Relaxed structures from a DFT study of the 180° domain wall on (10-10) in wurtzite Al0.926Mg0.037Zr0.037N

They can include metastable forms and reference structures, such as a clean host or a free molecule. Learned potentials proposed many of the starting structures, and made any amorphous part.

The alloy with the wall at one place (100 Al, 4 Mg, 108 N and 4 Zr atoms), relaxed in r2SCAN+rVV10:
216
Lattice="9.99 0 -0.0095 0 9.3987 -0.0035 -0.024 1.5588 24.4743" pbc="T T T"
N 2.803 2.119 0.883
Al 4.745 2.217 0.918
Al 9.571 2.232 0.935
N 7.657 2.262 0.933
Al 4.73 5.448 0.921
N 7.662 5.412 0.907
Al 9.574 5.428 0.932
N 2.787 5.539 0.88
N 2.735 8.53 0.949
N 7.721 8.522 0.902
Al 9.635 8.534 0.932
Al 4.663 8.529 0.96
Al 2.133 0.644 1.82
N 0.247 0.702 1.809
N 5.25 0.679 1.834
Al 7.142 0.661 1.813
N 0.142 3.831 1.806
Zr 2.21 3.828 1.792
N 5.161 3.838 1.819
Al 7.114 3.848 1.811
N 0.235 6.963 1.819
Al 2.13 7.018 1.819
N 5.252 6.978 1.837
Al 7.14 6.988 1.802
N 7.779 0.575 3.545
N 2.709 0.688 3.621
Al 4.629 0.698 3.639
Al 9.627 0.676 3.616
Al 9.575 3.842 3.65
N 7.721 3.939 3.57
N 2.73 6.962 3.621
Al 4.639 6.971 3.63
N 7.732 6.982 3.594
Al 9.623 6.976 3.622
Al 4.674 3.829 3.683
N 2.751 3.846 3.763
Mg 7.139 2.219 4.489
N 0.233 2.267 4.514
N 5.095 2.261 4.528
N 0.246 5.406 4.515
N 5.227 5.416 4.542
Al 7.137 5.447 4.467
N 0.252 8.519 4.533
Al 2.147 8.527 4.542
N 5.225 8.518 4.51
Al 7.141 8.531 4.508
Al 2.147 2.23 4.576
Al 2.134 5.437 4.566
Al 4.584 2.217 6.318
Al 9.695 2.22 6.333
N 2.702 5.413 6.349
Al 4.598 5.425 6.334
Al 9.686 5.443 6.312
N 7.785 5.525 6.253
N 2.743 8.525 6.335
Al 4.655 8.539 6.324
N 7.738 8.519 6.324
Al 9.634 8.527 6.323
N 2.67 2.246 6.38
N 7.831 2.153 6.406
N 5.268 0.695 7.12
N 0.239 0.663 7.244
N 0.18 3.846 7.249
Al 2.124 3.838 7.242
N 5.118 3.829 7.238
N 0.249 6.98 7.246
Al 2.149 6.98 7.248
N 5.233 6.956 7.238
Al 7.135 7.01 7.241
Al 7.128 0.645 7.252
Al 2.135 0.666 7.278
Zr 7.201 3.83 7.271
Al 9.643 0.674 9.043
N 2.696 3.844 9.033
N 2.742 6.946 9.028
N 7.736 6.931 9.046
Al 9.636 6.954 9.04
N 2.612 0.676 9.076
Mg 4.671 0.683 9.062
N 7.722 0.673 9.078
Al 4.602 3.829 9.095
Al 9.696 3.836 9.105
Al 4.655 6.952 9.062
N 7.802 3.837 9.237
Al 2.119 2.267 9.892
Al 2.119 8.49 9.903
N 0.22 2.237 9.954
Al 7.147 2.231 10.021
N 5.298 2.372 9.998
N 0.255 5.424 9.953
Al 2.149 5.408 9.954
N 5.224 5.386 9.964
Al 7.123 5.418 10.027
N 5.295 8.401 10.009
N 0.208 8.503 9.978
Al 7.143 8.497 9.97
Al 4.705 2.34 11.74
N 2.804 2.411 11.651
N 2.781 8.365 11.684
Al 4.692 8.437 11.737
N 7.718 2.227 11.829
Al 9.616 2.266 11.754
N 2.754 5.397 11.754
Al 4.645 5.386 11.79
N 7.736 5.407 11.81
Al 9.635 5.391 11.753
N 7.718 8.52 11.803
Al 9.613 8.504 11.777
N 0.243 3.822 12.51
Al 2.121 3.87 12.622
Al 2.137 6.897 12.648
Zr 2.338 10.104 12.65
N 5.254 3.847 12.678
Al 7.168 3.829 12.689
N 5.224 6.933 12.687
N 0.224 6.954 12.659
Al 7.144 6.952 12.688
N 0.221 10.083 12.67
N 5.077 10.081 12.659
Al 7.105 10.072 12.671
Mg 0.227 3.805 14.54
N 2.359 3.784 14.467
N 2.243 6.953 14.547
N 7.186 10.067 14.546
Al 5.291 3.816 14.561
N 7.24 3.814 14.579
Al 0.296 6.948 14.563
Al 5.307 6.947 14.566
N 7.216 6.959 14.569
Al 0.272 10.083 14.6
Al 5.285 10.078 14.573
N 2.228 10.09 14.687
Al 2.831 5.333 15.345
N 4.724 2.232 15.43
Al 7.798 2.232 15.446
N 4.726 5.401 15.431
Al 7.816 5.396 15.435
Al 2.826 8.5 15.436
Al 7.809 8.513 15.416
N 9.7 8.511 15.412
N 9.653 2.136 15.5
Al 2.83 2.299 15.466
N 9.663 5.492 15.469
N 4.71 8.508 15.453
N 2.16 5.258 17.143
Al 5.306 2.257 17.24
Al 0.249 5.347 17.213
Al 5.351 5.342 17.221
Al 0.244 8.548 17.236
Al 5.363 8.537 17.244
N 7.257 8.515 17.243
N 2.161 8.61 17.201
Al 0.295 2.231 17.25
N 2.201 2.244 17.253
N 7.2 2.243 17.254
N 7.242 5.378 17.255
N 4.669 3.819 18.013
Al 2.813 3.768 18.135
N 9.719 3.801 18.134
N 4.812 6.949 18.148
Al 7.824 6.938 18.149
Al 2.811 10.125 18.146
N 4.715 10.071 18.139
Al 7.812 3.8 18.159
Zr 2.738 6.916 18.172
N 9.784 6.948 18.169
Al 7.8 10.096 18.154
N 9.698 10.077 18.17
N 2.207 10.063 19.939
Al 0.289 3.811 19.958
N 2.223 3.828 19.958
Mg 5.286 3.811 19.952
N 7.339 3.812 19.954
Al 5.348 6.946 20.002
N 7.253 6.947 19.959
Al 0.25 6.952 20.03
Al 0.303 10.076 19.968
Al 5.299 10.084 19.962
N 7.209 10.08 19.95
N 2.152 6.953 20.134
Al 2.81 2.23 20.846
Al 7.818 2.255 20.834
Al 7.822 5.356 20.845
N 4.718 8.513 20.847
Al 7.801 8.53 20.844
N 4.662 2.135 20.91
N 9.731 2.236 20.857
Al 2.812 5.358 20.927
N 9.725 5.375 20.883
N 4.664 5.492 20.915
N 9.695 8.529 20.874
Al 2.823 8.555 20.894
Al 5.308 2.218 22.642
N 7.204 2.238 22.641
Al 5.314 5.394 22.647
N 7.204 5.383 22.646
N 7.198 8.522 22.638
Al 0.302 2.249 22.672
N 2.195 2.239 22.652
Al 0.297 5.374 22.701
N 2.202 5.367 22.737
Al 0.305 8.52 22.682
N 2.206 8.539 22.671
Al 5.31 8.532 22.656
Al 2.844 3.769 23.484
N 4.756 3.81 23.512
Al 7.75 3.809 23.507
N 9.682 3.807 23.539
Al 2.839 6.981 23.479
N 4.751 6.962 23.531
Al 7.762 6.953 23.496
N 9.697 6.954 23.535
Al 2.797 10.093 23.538
Al 7.787 10.081 23.504
N 9.716 10.082 23.528
N 4.719 10.073 23.56

The alloy with the wall at one place (100 Al, 4 Mg, 108 N and 4 Zr atoms), relaxed in r2SCAN+rVV10:
216
Lattice="9.99 0 0.0094 0 9.3987 -0.0029 0.0224 1.5605 24.4765" pbc="T T T"
N 7.75 5.385 0.945
N 2.73 8.5 0.931
N 7.598 8.525 0.923
N 2.739 2.275 0.956
Al 4.668 2.265 0.961
N 7.726 2.262 0.965
Al 9.652 2.254 0.984
Al 4.705 5.386 0.987
Al 9.667 5.398 1
Al 4.702 8.52 0.952
Mg 9.711 8.525 0.965
N 2.766 5.394 1.086
Al 2.145 0.672 1.784
N 5.236 0.714 1.811
Al 7.133 0.68 1.804
N 0.245 3.822 1.849
Al 2.127 3.816 1.837
N 5.268 3.822 1.834
Al 7.162 3.823 1.819
N 5.243 6.937 1.829
Al 7.151 6.972 1.814
N 0.302 0.808 1.914
N 0.304 6.851 1.911
Al 2.148 6.98 1.9
N 2.808 0.553 3.572
Al 4.719 0.634 3.613
N 7.711 0.702 3.632
Al 9.6 0.68 3.637
N 7.705 3.826 3.644
N 2.797 3.927 3.603
Al 4.712 3.861 3.64
N 7.754 6.942 3.629
Al 4.673 6.965 3.647
Al 9.6 3.848 3.656
Al 9.646 6.94 3.654
N 2.766 6.963 3.68
N 5.307 8.507 4.428
Al 7.129 2.251 4.544
Al 7.154 5.407 4.546
N 0.225 8.528 4.534
Al 7.159 8.511 4.527
Zr 2.227 2.226 4.572
N 0.155 2.268 4.579
N 5.165 2.253 4.558
N 0.251 5.374 4.567
Al 2.152 5.438 4.558
N 5.254 5.397 4.557
Al 2.135 8.477 4.569
N 7.752 5.386 6.343
Al 4.714 2.256 6.436
N 7.71 2.266 6.352
Al 9.596 2.267 6.41
N 2.743 5.385 6.353
Al 4.667 5.397 6.375
Al 9.644 5.389 6.37
N 2.61 8.54 6.365
Mg 4.676 8.522 6.356
N 7.74 8.524 6.351
Al 9.656 8.522 6.364
N 2.79 2.257 6.538
Al 7.136 3.842 7.24
Al 7.139 6.948 7.245
Al 2.143 6.963 7.239
N 0.229 0.708 7.267
Al 2.137 0.652 7.321
Al 7.136 0.686 7.256
N 0.25 3.827 7.266
N 5.246 3.839 7.271
Al 2.151 3.868 7.302
N 0.235 6.943 7.258
N 5.284 6.852 7.323
N 5.286 0.779 7.35
N 7.746 3.834 9.038
N 2.756 6.947 9.043
N 2.749 0.682 9.127
Al 4.672 0.699 9.096
N 7.755 0.692 9.06
Al 9.628 0.693 9.071
N 2.761 3.85 9.076
Al 4.662 3.832 9.08
Al 9.633 3.843 9.074
Al 4.667 6.946 9.065
Al 9.635 6.943 9.064
N 7.756 6.953 9.055
N 0.219 2.266 9.915
Al 2.135 2.293 9.882
Al 7.175 2.264 9.899
N 0.251 5.393 9.942
Al 2.178 5.404 9.939
Al 7.149 5.394 9.906
N 0.218 8.52 9.915
Al 2.133 8.48 9.886
Al 7.184 8.52 9.912
N 5.246 2.274 9.967
N 5.225 5.386 9.961
N 5.256 8.517 9.955
Al 0.278 2.305 11.794
Al 5.425 2.293 11.825
N 7.34 2.274 11.786
N 2.217 2.4 11.757
Al 0.346 5.395 11.829
N 2.271 5.392 11.825
Al 5.362 5.392 11.829
N 7.28 5.383 11.78
N 2.211 8.38 11.761
Al 0.271 8.477 11.796
Al 5.42 8.492 11.823
N 7.336 8.522 11.812
N 4.771 3.822 12.704
N 9.75 3.842 12.717
Al 2.877 3.879 12.698
Al 7.86 3.851 12.677
Al 2.877 6.903 12.7
Al 7.854 6.922 12.688
N 9.75 6.94 12.721
N 4.76 6.961 12.69
Zr 2.799 10.09 12.675
N 4.865 10.095 12.685
Al 7.883 10.107 12.687
N 9.838 10.095 12.708
N 7.218 6.835 14.419
N 7.28 10.203 14.447
Al 0.367 3.837 14.508
N 2.274 3.823 14.499
Al 5.377 3.833 14.508
N 7.271 3.845 14.471
N 2.3 6.949 14.504
Al 5.369 6.935 14.504
Al 0.382 6.959 14.518
Al 5.425 10.107 14.533
Al 0.33 10.083 14.568
N 2.25 10.104 14.644
Al 7.863 2.311 15.345
Al 2.873 2.298 15.445
N 4.761 2.267 15.395
N 9.772 2.278 15.429
Al 2.869 5.386 15.42
N 4.761 5.368 15.397
Al 7.851 5.395 15.386
N 9.77 5.39 15.411
N 4.78 8.539 15.376
Mg 7.85 8.479 15.361
N 9.895 8.51 15.435
Al 2.869 8.492 15.457
N 7.214 2.394 17.128
Al 0.41 2.286 17.21
N 2.308 2.273 17.23
Al 5.314 2.308 17.202
Al 0.362 5.387 17.205
N 2.256 5.376 17.212
Al 5.359 5.4 17.206
N 7.274 5.392 17.205
Al 0.43 8.492 17.208
Al 5.305 8.468 17.208
N 7.184 8.4 17.282
N 2.324 8.521 17.258
N 4.711 6.927 18.009
Al 2.872 3.84 18.127
N 4.768 3.84 18.134
N 9.761 3.82 18.121
Al 7.856 3.875 18.12
Al 2.87 6.929 18.131
N 9.795 6.949 18.118
Al 2.899 10.101 18.124
N 4.846 10.105 18.133
Zr 7.779 10.09 18.143
N 9.865 10.091 18.124
Al 7.876 6.904 18.154
Al 0.367 3.815 19.917
N 2.263 3.8 19.902
N 7.278 3.802 19.931
Al 0.353 6.939 19.929
Mg 5.35 6.944 19.937
N 2.299 10.115 19.908
Al 5.358 3.817 19.954
N 2.281 6.94 19.956
N 7.404 6.935 19.953
Al 0.41 10.096 19.954
Al 5.31 10.091 20.014
N 7.225 10.085 20.121
Al 2.874 2.268 20.834
N 9.774 2.264 20.827
Al 2.888 5.333 20.794
Al 7.87 5.379 20.836
N 9.774 5.361 20.838
N 9.778 8.523 20.807
Al 2.882 8.552 20.788
N 4.765 2.268 20.858
Al 7.872 2.282 20.906
N 4.742 5.273 20.919
Al 7.873 8.468 20.885
N 4.728 8.605 20.925
Al 0.366 2.247 22.645
N 2.272 2.256 22.642
N 2.214 5.225 22.575
Al 0.32 5.314 22.625
Al 0.311 8.585 22.604
N 2.209 8.672 22.558
Al 5.371 2.256 22.668
N 7.254 2.273 22.679
Al 5.393 5.351 22.653
N 7.303 5.379 22.667
Al 5.391 8.538 22.661
N 7.289 8.486 22.685
N 9.725 10.105 23.418
Al 2.883 3.765 23.532
Al 7.891 6.939 23.545
N 9.911 6.946 23.546
Zr 2.697 6.956 23.531
Al 2.878 10.131 23.521
N 4.793 10.09 23.543
N 4.797 3.813 23.56
Al 7.854 3.808 23.561
N 9.771 3.798 23.557
N 4.811 6.941 23.554
Al 7.853 10.091 23.551

The alloy with the wall at one place (100 Al, 4 Mg, 108 N and 4 Zr atoms), relaxed in r2SCAN+rVV10:
216
Lattice="9.99 0 0 0 9.3987 0 0.0455 1.5529 24.477" pbc="T T T"
N 7.748 5.386 0.946
N 2.728 8.501 0.93
N 7.597 8.525 0.924
N 2.737 2.275 0.955
Al 4.667 2.265 0.96
N 7.724 2.262 0.967
Al 9.65 2.254 0.977
Al 4.704 5.386 0.987
Al 9.665 5.398 0.993
Al 4.7 8.521 0.951
Mg 9.709 8.525 0.958
N 2.764 5.394 1.085
Al 2.143 0.673 1.782
N 5.234 0.714 1.81
Al 7.132 0.68 1.804
Al 2.125 3.815 1.835
N 5.267 3.822 1.831
Al 7.16 3.823 1.82
N 5.242 6.937 1.828
Al 7.15 6.972 1.814
N 0.301 0.808 1.916
N 0.243 3.821 1.851
N 0.302 6.851 1.913
Al 2.146 6.98 1.897
N 2.807 0.555 3.57
Al 4.72 0.635 3.613
N 7.711 0.703 3.634
Al 9.6 0.68 3.632
N 7.705 3.825 3.646
N 2.795 3.925 3.601
Al 4.712 3.861 3.638
N 7.753 6.943 3.631
Al 9.646 6.941 3.649
Al 4.673 6.966 3.646
Al 9.6 3.848 3.651
N 2.765 6.963 3.677
N 5.307 8.507 4.426
Al 7.127 2.251 4.543
Al 2.147 5.437 4.549
Al 7.151 5.407 4.544
N 0.225 8.529 4.539
Al 7.156 8.511 4.524
Zr 2.223 2.226 4.569
N 0.155 2.266 4.584
N 5.166 2.255 4.554
N 0.249 5.374 4.57
N 5.253 5.398 4.552
Al 2.134 8.478 4.562
N 2.749 5.385 6.343
N 7.758 5.387 6.343
Al 4.707 2.258 6.435
N 7.72 2.266 6.353
Al 9.596 2.264 6.417
Al 4.66 5.397 6.371
Al 9.639 5.388 6.371
N 2.624 8.54 6.356
Mg 4.673 8.521 6.36
N 7.746 8.524 6.351
Al 9.649 8.524 6.366
N 2.799 2.257 6.539
Al 7.152 0.687 7.236
N 0.243 3.826 7.245
N 5.237 3.841 7.236
Al 7.15 3.841 7.215
N 0.223 6.947 7.236
Al 7.151 6.949 7.224
Al 2.155 6.963 7.206
N 0.222 0.706 7.259
Al 2.155 0.652 7.294
N 5.282 0.778 7.308
Al 2.168 3.868 7.27
N 5.271 6.851 7.29
Al 0.319 0.693 9.143
Al 5.367 0.702 9.139
N 7.299 0.688 9.139
Al 0.339 3.837 9.13
Al 5.347 3.839 9.118
N 7.272 3.83 9.103
N 2.265 3.855 9.128
N 2.267 6.94 9.092
Al 5.36 6.937 9.122
Al 0.337 6.95 9.112
N 7.291 6.962 9.127
N 2.255 0.684 9.176
Al 2.87 2.294 9.932
Al 2.873 8.481 9.934
N 4.76 2.272 10.012
Al 7.856 2.268 9.961
N 9.746 2.272 9.988
Al 2.864 5.404 9.987
N 4.754 5.386 10.014
Al 7.858 5.393 9.969
N 9.755 5.393 10.003
N 4.767 8.521 10.005
Al 7.863 8.518 9.98
N 9.75 8.515 9.991
N 2.217 2.397 11.724
N 2.217 8.384 11.726
Al 0.309 2.308 11.782
Al 5.415 2.292 11.785
N 7.306 2.275 11.775
Al 0.36 5.395 11.804
N 2.263 5.393 11.794
Al 5.37 5.392 11.797
N 7.264 5.383 11.761
Al 0.307 8.474 11.785
Al 5.415 8.494 11.788
N 7.308 8.523 11.804
N 4.772 3.822 12.696
Al 7.851 3.849 12.686
N 9.753 3.842 12.707
Al 2.869 3.88 12.699
Al 2.871 6.904 12.702
Al 7.846 6.924 12.696
N 9.756 6.941 12.711
N 4.763 6.96 12.682
Zr 2.79 10.09 12.689
N 4.858 10.096 12.681
Al 7.873 10.108 12.694
N 9.85 10.095 12.7
N 7.215 6.834 14.422
Al 0.36 3.838 14.507
N 2.269 3.823 14.496
Al 5.371 3.832 14.499
N 7.268 3.845 14.474
N 2.296 6.95 14.502
Al 5.364 6.935 14.495
Al 0.375 6.958 14.517
Al 5.42 10.108 14.525
N 7.278 10.204 14.451
Al 0.322 10.083 14.57
N 2.243 10.104 14.652
Al 7.859 2.312 15.349
Al 2.871 2.299 15.447
N 4.758 2.267 15.393
N 9.768 2.279 15.423
Al 2.867 5.386 15.42
N 4.758 5.368 15.394
Al 7.848 5.395 15.39
N 9.767 5.389 15.405
N 4.777 8.539 15.373
Mg 7.846 8.478 15.365
N 9.89 8.509 15.428
Al 2.868 8.491 15.46
N 7.21 2.394 17.13
Al 0.407 2.286 17.212
N 2.305 2.274 17.231
Al 5.311 2.308 17.2
Al 0.359 5.387 17.206
N 2.253 5.376 17.21
Al 5.355 5.4 17.203
N 7.27 5.392 17.206
Al 0.426 8.492 17.209
Al 5.302 8.468 17.206
N 7.18 8.4 17.283
N 2.321 8.521 17.259
N 4.708 6.927 18.007
Al 2.869 3.84 18.127
N 4.765 3.84 18.133
N 9.758 3.82 18.114
Al 7.853 3.875 18.122
Al 2.867 6.928 18.131
N 9.792 6.949 18.111
Al 2.896 10.101 18.124
N 4.843 10.105 18.132
Zr 7.776 10.09 18.145
N 9.862 10.091 18.116
Al 7.873 6.904 18.156
Al 0.364 3.816 19.918
N 2.26 3.801 19.903
N 7.275 3.802 19.932
Al 0.35 6.938 19.93
Mg 5.347 6.944 19.936
N 2.296 10.115 19.908
Al 5.356 3.817 19.954
N 2.278 6.94 19.956
N 7.402 6.935 19.955
Al 0.407 10.096 19.955
Al 5.307 10.09 20.013
N 7.222 10.085 20.122
Al 2.871 2.269 20.834
N 9.772 2.264 20.819
Al 2.886 5.333 20.794
Al 7.867 5.379 20.837
N 9.772 5.361 20.831
N 9.775 8.523 20.799
Al 2.879 8.552 20.788
N 4.763 2.268 20.858
Al 7.869 2.282 20.907
N 4.74 5.273 20.918
Al 7.87 8.468 20.887
N 4.725 8.605 20.924
Al 0.363 2.247 22.646
N 2.27 2.256 22.642
N 2.212 5.225 22.575
Al 0.318 5.314 22.626
Al 0.309 8.585 22.605
N 2.207 8.672 22.558
Al 5.369 2.257 22.667
N 7.252 2.273 22.68
Al 5.391 5.351 22.653
N 7.301 5.379 22.669
Al 5.389 8.538 22.66
N 7.287 8.486 22.686
N 9.724 10.105 23.41
Al 2.881 3.765 23.531
N 9.769 3.797 23.549
Al 7.889 6.94 23.547
N 9.909 6.946 23.538
Zr 2.695 6.957 23.53
Al 2.876 10.131 23.521
N 4.791 10.09 23.542
N 4.795 3.813 23.559
Al 7.852 3.808 23.563
N 4.809 6.941 23.553
Al 7.851 10.091 23.552

The alloy with the wall at one place (100 Al, 4 Mg, 108 N and 4 Zr atoms), relaxed in r2SCAN+rVV10:
216
Lattice="9.99 0 0 0 9.3987 0 0.0455 1.5529 24.477" pbc="T T T"
N 7.763 5.385 0.949
N 2.742 8.5 0.934
N 7.611 8.525 0.927
N 2.752 2.274 0.959
Al 4.681 2.265 0.962
N 7.739 2.262 0.97
Al 9.664 2.254 0.979
Al 4.718 5.386 0.988
Al 9.679 5.397 0.995
Al 4.714 8.52 0.953
Mg 9.723 8.524 0.96
N 2.778 5.394 1.088
Al 2.159 0.672 1.787
N 5.25 0.714 1.811
Al 7.147 0.68 1.808
Al 2.141 3.816 1.839
N 5.282 3.822 1.833
Al 7.176 3.823 1.823
N 5.257 6.936 1.83
Al 7.165 6.972 1.818
N 0.316 0.808 1.919
N 0.259 3.821 1.854
N 0.318 6.851 1.916
Al 2.161 6.98 1.902
N 2.824 0.552 3.574
Al 4.735 0.634 3.613
N 7.727 0.702 3.636
Al 9.615 0.68 3.633
N 7.722 3.826 3.648
N 2.813 3.927 3.603
Al 4.728 3.861 3.639
N 7.77 6.942 3.634
Al 9.661 6.941 3.65
Al 4.689 6.966 3.646
Al 9.615 3.848 3.652
N 2.782 6.963 3.681
N 5.325 8.506 4.426
Al 7.147 2.251 4.549
N 0.241 8.528 4.54
Al 7.176 8.511 4.532
Zr 2.243 2.226 4.572
N 0.171 2.267 4.586
N 5.184 2.254 4.555
N 0.267 5.374 4.574
Al 2.168 5.438 4.558
N 5.272 5.397 4.553
Al 7.172 5.407 4.552
Al 2.152 8.477 4.571
N 2.761 5.385 6.349
N 7.773 5.386 6.349
Al 4.734 2.257 6.428
N 7.73 2.267 6.357
Al 9.614 2.266 6.408
Al 4.684 5.397 6.365
Al 9.662 5.389 6.369
N 2.628 8.541 6.366
Mg 4.695 8.522 6.352
N 7.76 8.524 6.356
Al 9.673 8.524 6.361
N 2.81 2.257 6.536
Al 2.161 6.963 7.24
N 0.247 0.709 7.282
Al 2.156 0.653 7.325
Al 7.164 0.687 7.268
N 5.311 0.78 7.338
N 0.268 3.824 7.276
N 5.269 3.841 7.261
Al 7.162 3.842 7.251
Al 2.17 3.869 7.302
N 5.307 6.849 7.313
N 0.252 6.947 7.269
Al 7.165 6.948 7.256
N 2.767 6.941 9.036
Al 4.688 6.937 9.043
N 2.762 0.685 9.124
Al 4.69 0.702 9.069
N 7.776 0.693 9.075
Al 9.664 0.693 9.082
Al 4.685 3.842 9.056
N 7.763 3.831 9.052
Al 9.663 3.837 9.075
N 2.774 3.858 9.068
N 7.772 6.958 9.068
Al 9.664 6.952 9.066
Al 2.167 2.301 9.913
Al 7.173 2.264 9.931
Al 7.162 5.396 9.943
Al 2.164 8.476 9.915
N 5.279 8.518 9.94
Al 7.178 8.522 9.942
N 0.268 2.266 9.977
N 5.276 2.279 9.958
N 0.277 5.394 9.971
Al 2.178 5.405 9.961
N 5.26 5.385 9.983
N 0.265 8.521 9.98
Al 4.722 2.336 11.733
N 7.746 2.262 11.747
N 2.819 2.426 11.686
N 7.776 5.388 11.731
N 2.816 8.361 11.684
Al 4.719 8.456 11.72
Al 9.643 2.27 11.776
N 2.772 5.39 11.765
Al 4.671 5.39 11.775
Al 9.657 5.398 11.771
N 7.738 8.535 11.772
Al 9.641 8.512 11.786
N 0.245 3.828 12.648
N 5.277 3.844 12.649
Al 7.196 3.846 12.629
Al 2.164 3.884 12.645
N 5.249 6.945 12.628
Al 7.173 6.928 12.628
N 5.086 10.093 12.63
Al 7.133 10.111 12.622
Al 2.181 6.9 12.652
N 0.26 6.957 12.653
N 0.259 10.095 12.673
Zr 2.388 10.092 12.665
Al 0.34 3.831 14.543
N 2.266 3.822 14.529
Al 5.379 3.835 14.533
N 7.301 3.846 14.503
N 7.247 6.835 14.457
N 2.3 6.95 14.532
Al 5.37 6.933 14.527
Al 5.345 10.109 14.55
N 7.216 10.208 14.457
Al 0.359 6.961 14.555
Al 0.333 10.083 14.599
N 2.288 10.1 14.697
Al 7.852 2.297 15.335
Mg 7.841 8.499 15.342
N 4.748 2.282 15.407
N 9.758 2.264 15.427
Al 2.875 5.384 15.412
N 4.759 5.368 15.398
Al 7.865 5.394 15.393
N 9.768 5.388 15.415
N 4.77 8.526 15.387
N 9.877 8.518 15.437
Al 2.876 2.31 15.458
Al 2.878 8.479 15.47
N 7.216 2.388 17.131
Al 0.411 2.283 17.223
N 2.305 2.275 17.242
Al 5.318 2.307 17.21
Al 0.371 5.385 17.217
N 2.262 5.374 17.214
Al 5.363 5.399 17.212
N 7.276 5.389 17.212
Al 0.43 8.492 17.22
Al 5.311 8.466 17.215
N 7.189 8.401 17.279
N 2.321 8.516 17.269
N 4.715 6.926 18.014
Al 2.875 3.84 18.133
N 4.772 3.839 18.139
N 9.763 3.818 18.116
Al 7.857 3.872 18.122
Al 2.873 6.926 18.137
N 9.798 6.947 18.114
Al 2.898 10.099 18.128
N 4.848 10.103 18.135
Zr 7.781 10.088 18.148
N 9.867 10.089 18.123
Al 7.878 6.903 18.155
Al 0.372 3.814 19.922
N 2.267 3.8 19.909
N 7.283 3.8 19.935
Al 0.358 6.937 19.935
Mg 5.356 6.943 19.941
N 2.304 10.113 19.914
Al 5.364 3.816 19.959
N 2.286 6.938 19.962
N 7.41 6.935 19.956
Al 0.415 10.095 19.961
Al 5.314 10.089 20.018
N 7.229 10.084 20.126
Al 2.88 2.268 20.839
N 9.78 2.263 20.823
Al 2.895 5.332 20.799
Al 7.876 5.378 20.838
N 9.78 5.36 20.834
N 9.784 8.522 20.803
Al 2.887 8.551 20.792
N 4.771 2.267 20.862
Al 7.877 2.28 20.911
N 4.749 5.272 20.923
Al 7.879 8.467 20.89
N 4.733 8.604 20.928
Al 0.374 2.246 22.65
N 2.28 2.255 22.647
N 2.222 5.224 22.58
Al 0.328 5.313 22.629
Al 0.32 8.584 22.608
N 2.217 8.672 22.563
Al 5.38 2.256 22.671
N 7.263 2.272 22.684
Al 5.402 5.35 22.656
N 7.312 5.378 22.671
Al 5.4 8.537 22.663
N 7.298 8.485 22.689
N 9.735 10.104 23.413
Al 2.893 3.764 23.536
Al 7.901 6.939 23.55
N 9.92 6.945 23.541
Zr 2.707 6.956 23.534
Al 2.888 10.131 23.525
N 4.802 10.089 23.545
N 4.807 3.812 23.562
Al 7.864 3.807 23.566
N 9.78 3.797 23.552
N 4.821 6.94 23.556
Al 7.863 10.09 23.555
